Relaxed point defects in YCuZr2O6 (R-3m)

Each is one defect in a periodic cell, named by the atoms that it adds and removes. Nearby atoms may have rearranged, and its site needn't be the most stable one. Unless it was free, the lattice is the bulk crystal's, which may come from another functional.

Y in place of one Cu atom (Cu8O54Y10Zr18, charge +1, atomic moments summing to 0.7 μB), relaxed in r2SCAN:
90
Lattice="-10.6953 0 0 -5.3476 9.2624 0 -1.7825 -1.0292 -11.7437" pbc="T T T"
Y -14.212 2.032 -11.668
Y -8.917 -1.01 -11.615
O -10.761 6.198 -10.87
O -3.561 -0.05 -10.771
O -5.383 3.052 -10.766
O -7.042 6.153 -10.83
O -10.724 0.111 -10.692
O -7.128 0.198 -10.714
O -8.87 3.008 -10.747
O -12.421 3.058 -10.738
O -14.325 6.083 -10.726
O -8.936 5.211 -9.42
O -3.541 2.019 -9.289
O -14.248 8.2 -9.31
O -10.759 8.259 -9.29
O -12.491 5.115 -9.167
O -7.133 8.199 -9.245
O -5.446 5.07 -9.024
O -10.678 2.209 -8.926
Zr -10.774 6.239 -8.855
O -7.147 2.274 -8.793
Zr -7.146 6.216 -8.784
Zr -3.576 -0.077 -8.72
Zr -10.701 0.038 -8.662
Zr -7.171 0.057 -8.688
Zr -5.237 3.022 -8.738
Zr -8.947 3.253 -8.695
Zr -14.295 6.174 -8.704
Zr -12.555 3.046 -8.645
O -12.547 0.934 -7.696
O -5.259 0.98 -7.689
O -14.282 4.035 -7.677
O -9.012 7.218 -7.676
O -16.009 7.27 -7.686
O -12.522 7.255 -7.708
O -8.938 0.831 -7.648
O -10.461 4.571 -7.455
O -7.665 4.642 -7.334
Y -9.256 5.816 -6.019
Cu -8.955 0.924 -5.859
Cu -5.303 1.112 -5.888
Cu -12.438 1.443 -5.877
Cu -11.428 3.678 -5.912
Cu -13.96 3.879 -5.855
Cu -15.958 7.2 -5.879
Cu -12.496 7.198 -5.907
Cu -6.979 4.103 -5.766
O -10.411 4.619 -4.423
O -8.883 7.081 -4.173
O -1.776 0.902 -4.066
O -8.93 0.989 -4.059
O -5.286 1.098 -4.089
O -12.411 7.141 -4.11
O -5.307 7.141 -4.076
O -7.028 4.06 -3.984
O -3.608 4.116 -4.048
Zr -3.498 2.064 -3.09
Zr -12.417 5.17 -3.074
Zr -10.671 1.892 -3.046
Zr -7.099 2.039 -3.033
Zr -5.306 5.126 -3.038
Zr -14.221 8.208 -3.018
Zr -10.681 8.222 -2.994
Zr -7.158 8.181 -3.039
Zr -8.904 5.151 -2.929
O -12.302 3.129 -2.823
O -7.093 -0.026 -2.653
O -8.965 3.085 -2.577
O -10.677 -0.092 -2.505
O -3.584 -0.055 -2.541
O -5.313 3.046 -2.465
O -14.187 6.175 -2.505
O -7.117 6.155 -2.515
O -10.677 6.207 -2.399
O -3.423 2.083 -1.065
O -10.718 2.015 -1
O -7.159 2 -1.01
O -12.463 5.04 -1.004
O -5.338 5.164 -1.008
O -7.14 8.233 -0.978
O -14.182 8.274 -0.968
O -8.897 5.132 -0.906
O -10.762 8.3 -0.925
Y -5.334 3.103 -0.151
Y -8.913 3.086 -0.058
Y -14.238 6.145 -0.099
Y -3.572 0.027 -0.033
Y -10.723 6.15 -0.002
Y -7.117 6.177 0.001
Y -5.337 9.244 0.001

Y in place of one Zr atom (Cu9O54Y10Zr17, charge -1), loosely relaxed in r2SCAN:
90
Lattice="-10.6953 0 0 -5.3476 9.2624 0 -1.7825 -1.0292 -11.7437" pbc="T T T"
Y -3.564 2.06 -11.733
Y -12.48 5.145 -11.735
Y -5.345 5.144 -11.733
O -10.697 -0.003 -10.772
O -7.125 -0.002 -10.775
O -3.564 0.001 -10.764
O -12.471 3.085 -10.757
O -8.911 3.09 -10.775
O -5.354 3.083 -10.757
O -14.259 6.181 -10.756
O -10.698 6.174 -10.766
O -7.126 6.173 -10.761
O -10.691 2.057 -9.233
O -7.131 2.055 -9.231
O -3.564 2.06 -9.223
O -12.477 5.145 -9.222
O -8.913 5.145 -9.23
O -5.344 5.143 -9.22
O -14.257 8.235 -9.232
O -10.694 8.232 -9.226
O -7.13 8.232 -9.223
Zr -10.695 -0.004 -8.734
Zr -7.126 -0.004 -8.737
Zr -3.564 -0.005 -8.731
Zr -12.474 3.084 -8.721
Zr -8.91 3.086 -8.737
Zr -5.348 3.083 -8.721
Zr -14.259 6.174 -8.72
Zr -10.691 6.174 -8.732
Zr -7.13 6.173 -8.728
O -12.47 1.034 -7.695
O -8.911 1.026 -7.697
O -5.348 1.028 -7.694
O -14.255 4.114 -7.678
O -10.692 4.11 -7.686
O -7.13 4.109 -7.696
O -16.033 7.204 -7.693
O -12.479 7.204 -7.684
O -8.912 7.198 -7.695
Cu -5.39 1.048 -5.886
Cu -8.879 1.052 -5.888
Cu -12.473 1.152 -5.894
Cu -14.245 4.124 -5.867
Cu -10.708 4.12 -5.874
Cu -7.129 4.061 -5.888
Cu -15.936 7.146 -5.891
Cu -9.017 7.148 -5.894
Cu -12.479 7.192 -5.872
O -8.864 1.065 -4.084
O -5.402 1.06 -4.082
O -1.782 1.204 -4.093
O -10.712 4.126 -4.062
O -7.128 4.052 -4.086
O -3.552 4.127 -4.056
O -9.065 7.125 -4.094
O -5.199 7.121 -4.09
O -12.479 7.189 -4.06
Y -7.131 8.237 -3.186
Zr -10.696 2.074 -3.01
Zr -7.131 2.062 -3.03
Zr -3.563 2.073 -3.009
Zr -12.479 5.148 -2.982
Zr -8.927 5.143 -3.011
Zr -5.337 5.141 -3.013
Zr -14.25 8.228 -3.008
Zr -10.707 8.227 -3.01
O -10.612 0.049 -2.536
O -7.131 -0.006 -2.498
O -3.648 0.049 -2.536
O -12.478 3.114 -2.455
O -8.92 3.095 -2.497
O -5.339 3.09 -2.493
O -7.132 6.08 -2.543
O -14.239 6.163 -2.453
O -10.717 6.16 -2.455
O -10.7 2.067 -0.952
O -7.131 2.058 -0.968
O -3.558 2.069 -0.952
O -8.923 5.148 -0.953
O -5.338 5.148 -0.955
O -14.254 8.224 -0.95
O -10.702 8.224 -0.954
O -12.478 5.145 -0.92
O -7.129 8.231 -0.941
Y -7.128 0.002 -0.003
Y -8.911 3.088 -0.004
Y -5.349 3.086 -0.005
Y -7.13 6.194 -0.043
Y -8.896 9.252 -0.049
Y -5.364 9.252 -0.047

Cu in place of one O atom (Cu10O53Y9Zr18, charge +1), loosely relaxed in r2SCAN:
90
Lattice="-10.6953 0 0 -5.3476 9.2624 0 -1.7825 -1.0292 -11.7437" pbc="T T T"
Y -10.697 2.058 -11.713
Y -7.129 2.054 -11.701
O -3.56 -0.036 -10.771
O -12.475 3.071 -10.79
O -5.349 3.074 -10.782
O -10.648 6.14 -10.774
O -7.173 6.141 -10.773
O -14.263 6.182 -10.802
O -10.779 -0.062 -10.736
O -7.05 -0.062 -10.736
O -8.914 3.239 -10.699
O -10.664 2.028 -9.27
O -7.16 2.028 -9.268
O -3.564 2.046 -9.277
O -12.512 5.117 -9.298
O -5.312 5.118 -9.295
O -14.259 8.257 -9.258
O -10.603 8.158 -9.039
O -7.223 8.154 -9.027
O -8.911 5.299 -8.814
Zr -14.258 6.176 -8.756
Zr -10.705 -0.019 -8.716
Zr -7.118 -0.019 -8.713
Zr -3.564 0.077 -8.697
Zr -12.48 3.058 -8.749
Zr -8.912 3.069 -8.696
Zr -5.341 3.058 -8.745
Zr -10.837 6.128 -8.742
Zr -6.987 6.127 -8.74
O -8.91 1.028 -7.69
O -12.464 1.086 -7.711
O -5.358 1.083 -7.706
O -10.801 4.038 -7.697
O -7.024 4.038 -7.698
O -14.258 4.092 -7.713
O -15.965 7.149 -7.71
O -12.548 7.149 -7.706
Cu -8.918 5.815 -6.66
Cu -5.179 0.87 -5.903
Cu -1.951 0.881 -5.91
Cu -8.907 1.018 -5.883
Cu -14.264 4.116 -5.9
Cu -10.677 4.163 -5.897
Cu -7.15 4.175 -5.899
Cu -12.451 7.191 -5.886
Cu -5.366 7.175 -5.892
Cu -8.922 7.986 -5.891
O -8.906 1.021 -4.081
O -5.308 0.968 -4.097
O -1.83 0.973 -4.104
O -10.681 4.122 -4.094
O -7.145 4.131 -4.099
O -3.573 4.121 -4.089
O -12.473 7.227 -4.072
O -5.363 7.21 -4.081
O -8.914 7.284 -4.002
Zr -5.338 5.133 -3.06
Zr -8.923 5.165 -3.063
Zr -7.155 8.232 -3.076
Zr -3.576 2.047 -3.031
Zr -10.676 2.056 -3.029
Zr -7.146 2.054 -3.004
Zr -12.487 5.145 -3.04
Zr -14.253 8.238 -3.039
Zr -10.675 8.23 -3.024
O -12.468 3.062 -2.563
O -5.372 3.058 -2.57
O -10.687 0.015 -2.527
O -7.133 0.029 -2.498
O -3.567 0.036 -2.454
O -8.903 3.076 -2.539
O -14.262 6.174 -2.54
O -10.711 6.158 -2.531
O -7.121 6.153 -2.529
O -10.677 2.064 -0.979
O -3.585 2.09 -0.971
O -12.488 5.122 -0.993
O -8.922 5.119 -1.009
O -5.333 5.102 -1.006
O -14.259 8.224 -0.986
O -10.7 8.218 -0.972
O -7.125 8.224 -1.026
O -7.131 2.078 -0.913
Y -7.129 6.178 -0.152
Y -8.889 9.247 -0.059
Y -5.369 9.243 -0.072
Y -1.783 3.066 -0.019
Y -10.697 6.16 -0.035
Y -3.566 6.161 -0.034
Y -12.478 9.255 0.001

Cu in place of one O atom (Cu10O53Y9Zr18, charge +3), loosely relaxed in r2SCAN:
90
Lattice="-10.6953 0 0 -5.3476 9.2624 0 -1.7825 -1.0292 -11.7437" pbc="T T T"
Y -10.696 2.018 -11.728
Y -7.133 2.013 -11.734
Y -12.456 5.089 -11.7
O -10.745 -0.109 -10.772
O -7.074 -0.121 -10.782
O -3.575 -0.045 -10.807
O -12.468 3.024 -10.801
O -5.351 3.036 -10.84
O -14.269 6.138 -10.8
O -10.538 6.082 -10.661
O -7.278 6.071 -10.685
O -8.925 3.262 -10.63
O -10.7 1.949 -9.265
O -7.129 1.955 -9.304
O -3.57 2.055 -9.337
O -12.506 5.083 -9.284
O -5.316 5.078 -9.286
O -14.26 8.202 -9.235
O -7.195 8.216 -9.074
O -10.63 8.217 -9.045
Zr -10.702 -0.069 -8.751
Zr -7.119 -0.061 -8.758
Zr -3.568 0.105 -8.782
Zr -12.474 3.047 -8.775
Zr -5.359 3.05 -8.803
Zr -14.263 6.109 -8.765
Zr -10.828 6.166 -8.661
Zr -6.993 6.162 -8.69
Zr -8.911 2.876 -8.649
O -8.905 6.378 -7.907
O -10.538 4.114 -7.835
O -7.282 4.108 -7.846
O -8.894 0.977 -7.687
O -12.517 1.105 -7.711
O -5.339 1.125 -7.716
O -14.258 4.048 -7.721
O -16.015 7.112 -7.718
O -12.51 7.111 -7.707
Cu -8.833 6.593 -6.087
Cu -10.519 4.093 -5.982
Cu -7.293 4.115 -5.989
Cu -8.877 1.018 -5.872
Cu -5.378 1.104 -5.925
Cu -1.832 1.085 -5.918
Cu -3.568 4.043 -5.911
Cu -5.34 7.108 -5.902
Cu -12.502 7.162 -5.891
Cu -3.652 -0.365 -5.291
O -8.797 7.183 -4.349
O -10.669 3.999 -4.166
O -7.15 4.04 -4.169
O -8.887 0.978 -4.068
O -5.384 0.965 -4.129
O -1.786 1.002 -4.12
O -3.563 4.05 -4.099
O -12.527 7.226 -4.086
O -5.335 7.158 -4.096
Zr -8.915 5.041 -3.098
Zr -12.473 5.105 -3.071
Zr -5.335 5.074 -3.093
Zr -7.081 8.176 -3.092
Zr -10.678 2.018 -3.049
Zr -7.144 2.023 -3.018
Zr -3.568 2.03 -3.046
Zr -14.268 8.179 -3.039
Zr -10.772 8.19 -3.017
O -10.653 6.14 -2.717
O -3.582 -0.093 -2.64
O -10.702 -0.042 -2.559
O -5.361 3.024 -2.569
O -14.258 6.103 -2.56
O -7.154 6.112 -2.598
O -7.129 -0.029 -2.46
O -12.473 3.049 -2.535
O -8.901 3.041 -2.534
O -10.67 2.004 -0.997
O -3.584 1.982 -1.014
O -8.954 5.09 -1.029
O -5.348 5.075 -1.037
O -12.429 5.15 -1.027
O -10.67 8.132 -0.976
O -14.298 8.159 -0.986
O -7.134 8.189 -1.048
O -7.131 2.051 -0.931
Y -7.14 6.118 -0.218
Y -12.469 3.054 -0.093
Y -8.89 9.189 -0.063
Y -5.373 9.202 -0.051
Y -3.573 6.116 -0.038
Y -12.483 9.207 -0.022

Cu in place of one O atom (Cu10O53Y9Zr18, charge -1), loosely relaxed in r2SCAN:
90
Lattice="-10.6953 0 0 -5.3476 9.2624 0 -1.7825 -1.0292 -11.7437" pbc="T T T"
Y -7.123 2.057 -11.739
Y -5.35 5.145 -11.729
Y -14.257 8.227 -11.729
O -3.557 -0.025 -10.75
O -12.48 3.073 -10.798
O -5.34 3.057 -10.778
O -8.914 3.217 -10.795
O -14.242 6.187 -10.798
O -10.661 6.184 -10.775
O -7.176 6.192 -10.767
O -10.81 -0.076 -10.737
O -7.021 -0.073 -10.73
O -10.626 2.034 -9.351
O -7.201 2.036 -9.336
O -12.488 5.132 -9.289
O -5.332 5.137 -9.304
O -14.261 8.269 -9.262
O -3.56 2.059 -9.218
O -8.913 5.226 -8.994
O -10.569 8.157 -8.959
O -7.259 8.152 -8.934
Zr -8.915 3.075 -8.763
Zr -14.256 6.187 -8.753
Zr -10.73 0.002 -8.707
Zr -7.099 0.003 -8.702
Zr -12.45 3.045 -8.745
Zr -5.369 3.045 -8.731
Zr -10.798 6.122 -8.715
Zr -7.023 6.12 -8.711
Zr -3.565 0.119 -8.543
O -8.916 1.042 -7.693
O -12.343 1.151 -7.718
O -5.476 1.151 -7.719
O -10.783 4.001 -7.716
O -7.035 4.011 -7.714
O -14.263 4.13 -7.722
O -15.96 7.145 -7.705
O -12.555 7.152 -7.704
Cu -8.912 5.676 -6.573
Cu -4.791 0.681 -5.88
Cu -2.365 0.666 -5.89
Cu -8.908 1.025 -5.887
Cu -3.579 4.112 -5.911
Cu -10.708 4.154 -5.898
Cu -7.109 4.156 -5.897
Cu -12.421 7.192 -5.892
Cu -5.402 7.163 -5.896
Cu -8.927 7.866 -5.945
O -8.904 1.012 -4.084
O -5.449 1.07 -4.066
O -1.687 1.061 -4.076
O -10.725 4.114 -4.083
O -7.087 4.116 -4.086
O -3.583 4.106 -4.102
O -5.384 7.225 -4.09
O -12.452 7.25 -4.085
O -8.914 7.208 -3.945
Zr -10.702 2.053 -3.054
Zr -3.575 2.072 -3.07
Zr -8.92 5.18 -3.07
Zr -10.683 8.259 -3.067
Zr -7.157 8.263 -3.128
Zr -7.115 2.045 -3.02
Zr -12.479 5.146 -3.016
Zr -5.347 5.141 -3.04
Zr -14.248 8.247 -3.02
O -3.572 0.062 -2.564
O -8.896 3.09 -2.555
O -14.258 6.182 -2.572
O -10.659 -0.002 -2.502
O -7.158 0.009 -2.469
O -12.492 3.103 -2.517
O -5.351 3.099 -2.496
O -10.728 6.162 -2.52
O -7.104 6.15 -2.517
O -7.151 8.244 -1.067
O -10.688 2.067 -0.997
O -3.574 2.065 -0.991
O -12.499 5.148 -0.963
O -8.926 5.146 -1.008
O -5.314 5.146 -0.978
O -14.256 8.209 -0.959
O -10.677 8.244 -1.002
O -7.127 2.057 -0.915
Y -3.52 0.002 -0.061
Y -7.129 6.206 -0.129
Y -5.392 9.253 -0.083
Y -8.916 3.089 -0.013
Y -1.784 3.055 -0.011
Y -10.691 6.179 -0.037

Cu in place of one O atom (Cu10O53Y9Zr18, charge -3), relaxed in r2SCAN:
90
Lattice="-10.6953 0 0 -5.3476 9.2624 0 -1.7825 -1.0292 -11.7437" pbc="T T T"
Y -10.704 2.053 -11.741
Y -7.12 2.073 -11.714
Y -5.352 5.151 -11.653
O -10.821 -0.109 -10.759
O -3.567 -0.047 -10.785
O -5.339 3.049 -10.765
O -12.492 3.069 -10.825
O -14.237 6.228 -10.776
O -10.649 6.173 -10.779
O -6.999 -0.106 -10.748
O -8.903 3.304 -10.731
O -7.2 6.176 -10.745
O -10.623 2.007 -9.385
O -7.215 1.997 -9.349
O -12.528 5.101 -9.292
O -5.295 5.114 -9.288
O -14.259 8.326 -9.278
O -3.556 2.017 -9.246
O -10.553 8.159 -8.952
O -7.272 8.16 -8.952
Zr -12.446 3.029 -8.764
Zr -10.742 -0.028 -8.712
Zr -7.079 -0.034 -8.715
Zr -5.369 3.024 -8.723
Zr -8.918 3.086 -8.719
O -8.916 5.343 -8.747
Zr -10.878 6.114 -8.675
Zr -14.253 6.261 -8.712
Zr -3.563 0.106 -8.575
Zr -6.946 6.12 -8.645
O -12.34 1.148 -7.71
O -8.937 1.079 -7.684
O -5.469 1.146 -7.703
O -10.806 3.939 -7.745
O -7.021 3.949 -7.746
O -14.262 4.071 -7.722
O -15.94 7.181 -7.724
O -12.579 7.175 -7.732
Cu -8.924 5.939 -6.659
Cu -4.822 0.582 -5.88
Cu -2.304 0.568 -5.903
Cu -8.919 1.113 -5.892
Cu -3.57 4.018 -5.928
Cu -10.682 4.406 -5.912
Cu -7.157 4.397 -5.917
Cu -11.212 6.946 -5.892
Cu -6.624 6.94 -5.9
Cu -8.92 7.885 -5.642
O -5.472 7.219 -4.192
O -12.373 7.276 -4.159
O -8.895 1.058 -4.101
O -5.476 1.108 -4.072
O -1.643 1.088 -4.083
O -10.693 4.066 -4.074
O -7.124 4.065 -4.088
O -3.587 4.058 -4.132
O -8.916 7.193 -3.723
Zr -7.113 8.265 -3.214
Zr -10.699 2.059 -3.053
Zr -3.589 2.089 -3.052
Zr -5.357 5.166 -3.078
Zr -14.227 8.243 -3.074
Zr -10.703 8.25 -3.13
Zr -7.108 2.075 -3.018
Zr -12.467 5.162 -3.042
Zr -8.922 5.154 -3.038
O -14.257 6.194 -2.715
O -3.572 0.115 -2.581
O -10.614 -0.009 -2.526
O -7.188 0.032 -2.472
O -12.496 3.117 -2.503
O -8.894 3.076 -2.492
O -5.355 3.121 -2.485
O -10.75 6.111 -2.497
O -7.085 6.09 -2.505
O -7.136 8.241 -1.109
O -10.7 2.055 -0.987
O -3.591 2.089 -0.973
O -8.928 5.138 -0.981
O -12.551 5.175 -0.969
O -5.26 5.168 -0.99
O -14.249 8.152 -0.991
O -10.691 8.229 -1.032
O -7.111 2.079 -0.878
Y -7.117 6.217 -0.172
Y -8.873 9.248 -0.131
Y -5.387 9.228 -0.105
Y -1.792 3.055 -0.024
Y -10.701 6.185 -0.034
Y -12.475 9.254 -0.017

Cu in place of one O atom (Cu10O53Y9Zr18, charge +2, atomic moments summing to 0.7 μB), loosely relaxed in r2SCAN:
90
Lattice="-10.6953 0 0 -5.3476 9.2624 0 -1.7825 -1.0292 -11.7437" pbc="T T T"
Y -10.702 2.043 -11.695
Y -10.639 8.168 -11.563
O -5.351 3.004 -10.855
O -12.487 3.056 -10.816
O -14.241 6.169 -10.823
O -10.806 -0.136 -10.747
O -7.101 -0.084 -10.747
O -3.495 -0.029 -10.722
O -10.548 6.055 -10.651
O -7.279 6.146 -10.702
O -8.91 3.325 -10.625
O -5.314 5.081 -9.354
O -10.669 1.966 -9.318
O -7.161 1.981 -9.312
O -3.578 2.074 -9.283
O -12.515 5.105 -9.289
O -14.274 8.229 -9.22
O -10.627 8.215 -9.078
O -7.222 8.204 -8.868
Zr -12.472 3.065 -8.783
Zr -5.378 3.052 -8.804
Zr -14.269 6.125 -8.778
Zr -10.731 -0.048 -8.731
Zr -7.132 -0.026 -8.724
Zr -8.913 2.917 -8.655
Zr -10.852 6.16 -8.653
Zr -6.978 6.161 -8.704
Zr -3.561 0.149 -8.636
O -8.912 6.121 -8.018
O -10.635 4.065 -7.816
O -7.183 4.076 -7.822
O -8.914 1.016 -7.677
O -5.401 1.137 -7.723
O -12.448 1.188 -7.711
O -14.278 4.098 -7.721
O -15.973 7.065 -7.716
O -12.514 7.139 -7.703
Cu -8.833 6.236 -6.156
Cu -10.609 4.121 -5.969
Cu -7.182 4.113 -5.97
Cu -8.892 1.015 -5.862
Cu -5.288 1.016 -5.898
Cu -1.922 1.029 -5.9
Cu -3.589 4.049 -5.911
Cu -5.325 7.102 -5.904
Cu -12.47 7.2 -5.887
Cu -8.973 8.546 -5.608
O -8.765 6.914 -4.422
O -8.901 0.951 -4.06
O -5.495 1.067 -4.082
O -1.691 1.068 -4.092
O -3.581 4.019 -4.098
O -10.736 4.07 -4.15
O -7.059 4.061 -4.147
O -12.505 7.248 -4.082
O -5.328 7.184 -4.102
Zr -10.688 2.038 -3.07
Zr -3.567 1.996 -3.066
Zr -12.469 5.105 -3.054
Zr -8.908 5.104 -3.119
Zr -5.326 5.074 -3.076
Zr -7.085 8.195 -3.132
Zr -7.132 2.047 -3.019
Zr -14.269 8.186 -3.042
Zr -10.797 8.24 -3.023
O -3.588 -0.141 -2.937
O -8.903 3.076 -2.627
O -14.25 6.109 -2.58
O -7.122 6.14 -2.567
O -10.666 6.179 -2.625
O -10.707 -0.047 -2.522
O -5.336 3.044 -2.474
O -12.492 3.068 -2.5
O -7.149 -0.017 -2.426
O -7.23 8.256 -1.076
O -3.563 1.865 -1.027
O -10.646 2.039 -1.017
O -12.447 5.148 -1.004
O -8.928 5.089 -1.035
O -5.337 5.112 -1.01
O -14.295 8.155 -0.987
O -10.599 8.234 -0.976
O -7.165 2.076 -0.916
Y -7.141 6.166 -0.227
Y -1.772 3.031 -0.082
Y -5.394 9.223 -0.128
Y -5.341 3.04 -0.031
Y -3.568 6.129 -0.014
Y -10.665 6.151 -0.037
Y -12.487 9.23 -0.016

Cu in place of one O atom (Cu10O53Y9Zr18, charge -2, atomic moments summing to 0.8 μB), relaxed in r2SCAN:
90
Lattice="-10.6953 0 0 -5.3476 9.2624 0 -1.7825 -1.0292 -11.7437" pbc="T T T"
Y -10.703 2.048 -11.717
Y -7.124 2.065 -11.7
Y -5.352 5.143 -11.678
O -10.803 -0.106 -10.764
O -7.02 -0.1 -10.759
O -3.562 -0.052 -10.793
O -12.486 3.068 -10.82
O -5.344 3.056 -10.775
O -10.651 6.145 -10.774
O -14.246 6.221 -10.78
O -8.904 3.287 -10.697
O -7.189 6.148 -10.749
O -10.645 1.996 -9.347
O -7.187 1.989 -9.315
O -3.558 2.016 -9.288
O -12.541 5.091 -9.283
O -5.283 5.1 -9.281
O -14.261 8.313 -9.282
O -10.57 8.151 -9.01
O -7.253 8.151 -9.009
Zr -12.461 3.035 -8.761
Zr -7.09 -0.052 -8.726
Zr -10.733 -0.045 -8.721
Zr -3.56 0.08 -8.682
Zr -5.357 3.031 -8.733
Zr -8.918 3.081 -8.69
O -8.916 5.361 -8.717
Zr -10.885 6.106 -8.671
Zr -6.942 6.109 -8.65
Zr -14.255 6.257 -8.714
O -12.416 1.102 -7.72
O -8.931 1.064 -7.685
O -5.393 1.099 -7.711
O -10.808 3.943 -7.737
O -14.261 4.035 -7.705
O -7.019 3.953 -7.738
O -15.945 7.18 -7.728
O -12.576 7.177 -7.74
Cu -8.923 6.063 -6.647
Cu -5.075 0.729 -5.883
Cu -2.064 0.698 -5.895
Cu -8.91 1.088 -5.893
Cu -3.565 4.005 -5.908
Cu -10.657 4.445 -5.913
Cu -7.183 4.42 -5.92
Cu -11.208 6.995 -5.888
Cu -6.631 6.995 -5.908
Cu -8.923 8.06 -5.693
O -5.474 7.207 -4.182
O -8.891 1.043 -4.104
O -5.404 1.058 -4.066
O -1.725 1.065 -4.072
O -10.696 4.081 -4.079
O -7.134 4.089 -4.092
O -3.568 4.058 -4.109
O -12.375 7.261 -4.146
O -8.918 7.218 -3.798
Zr -7.116 8.221 -3.158
Zr -12.47 5.159 -3.051
Zr -5.357 5.159 -3.08
Zr -14.229 8.237 -3.085
Zr -10.699 8.219 -3.085
Zr -10.693 2.059 -3.04
Zr -7.121 2.074 -3.009
Zr -3.577 2.071 -3.021
Zr -8.925 5.155 -3.043
O -14.262 6.19 -2.699
O -10.633 -0.002 -2.541
O -7.173 0.037 -2.481
O -3.568 0.084 -2.529
O -12.478 3.098 -2.5
O -8.899 3.066 -2.514
O -5.363 3.098 -2.513
O -10.734 6.116 -2.494
O -7.101 6.106 -2.501
O -7.123 8.226 -1.075
O -10.686 2.048 -0.981
O -3.591 2.086 -0.959
O -8.923 5.117 -0.986
O -5.277 5.145 -1.001
O -12.542 5.166 -0.982
O -14.252 8.16 -1.007
O -10.699 8.214 -1.01
O -7.119 2.086 -0.888
Y -7.12 6.198 -0.156
Y -8.882 9.232 -0.11
Y -5.37 9.216 -0.098
Y -1.787 3.065 -0.036
Y -10.7 6.171 -0.025
Y -12.479 9.251 -0.026

Cu in place of one O atom (Cu10O53Y9Zr18, charge -4, atomic moments summing to 0.7 μB), relaxed in r2SCAN:
90
Lattice="-10.6953 0 0 -5.3476 9.2624 0 -1.7825 -1.0292 -11.7437" pbc="T T T"
Y -10.696 2.069 -11.722
Y -7.124 2.069 -11.699
Y -5.35 5.138 -11.655
O -10.815 -0.111 -10.772
O -7.019 -0.108 -10.761
O -3.548 -0.065 -10.799
O -5.332 3.038 -10.765
O -12.501 3.056 -10.82
O -14.24 6.237 -10.796
O -10.662 6.152 -10.784
O -7.188 6.165 -10.753
O -8.901 3.321 -10.707
O -10.613 2.005 -9.385
O -7.226 1.994 -9.349
O -12.556 5.092 -9.31
O -5.273 5.104 -9.304
O -14.264 8.331 -9.287
O -3.558 1.976 -9.224
O -10.561 8.166 -8.989
O -7.264 8.165 -8.965
Zr -12.442 3.027 -8.754
O -8.92 5.383 -8.779
Zr -10.741 -0.021 -8.718
Zr -7.087 -0.029 -8.721
Zr -5.38 3.02 -8.714
Zr -8.917 3.123 -8.656
Zr -10.897 6.099 -8.672
Zr -14.255 6.27 -8.731
Zr -6.937 6.104 -8.645
Zr -3.562 0.076 -8.539
O -10.836 3.969 -7.771
O -6.995 3.974 -7.767
O -12.585 7.175 -7.758
O -12.302 1.143 -7.701
O -8.936 1.08 -7.676
O -5.511 1.135 -7.695
O -14.266 4.04 -7.713
O -15.934 7.174 -7.749
Cu -8.931 6.151 -6.713
Cu -4.793 0.788 -5.872
Cu -2.33 0.768 -5.886
Cu -8.916 1.186 -5.881
Cu -3.562 3.891 -5.921
Cu -10.252 4.417 -5.869
Cu -7.613 4.413 -5.868
Cu -6.672 6.913 -5.868
Cu -11.176 6.938 -5.846
Cu -8.921 8.06 -5.642
O -5.5 7.211 -4.218
O -12.352 7.3 -4.189
O -8.895 1.038 -4.088
O -1.624 1.069 -4.052
O -10.813 4.003 -4.052
O -6.979 3.995 -4.089
O -3.568 4.011 -4.123
O -5.487 1.089 -4.039
O -8.918 7.229 -3.772
Zr -7.107 8.251 -3.192
Zr -8.938 5.149 -3.123
Zr -5.367 5.127 -3.092
Zr -14.219 8.233 -3.08
Zr -10.707 8.247 -3.115
Zr -10.694 2.056 -3.049
Zr -7.096 2.088 -3.017
Zr -3.585 2.068 -3.025
Zr -12.465 5.106 -3.049
O -14.253 6.18 -2.769
O -3.565 0.098 -2.559
O -8.887 3.097 -2.557
O -10.611 -0.037 -2.515
O -7.19 0.021 -2.455
O -10.741 6.099 -2.539
O -7.107 6.072 -2.539
O -12.52 3.081 -2.442
O -5.32 3.097 -2.438
O -7.136 8.219 -1.101
O -10.668 2.053 -0.991
O -8.937 5.126 -1.003
O -12.545 5.168 -0.979
O -5.265 5.169 -1.003
O -14.245 8.125 -0.999
O -10.688 8.211 -1.032
O -7.126 2.093 -0.882
O -3.596 2.057 -0.932
Y -7.129 6.196 -0.178
Y -8.87 9.234 -0.093
Y -5.379 9.216 -0.103
Y -1.79 3.028 -0.013
Y -10.698 6.168 -0.042
Y -12.48 9.254 -0.034
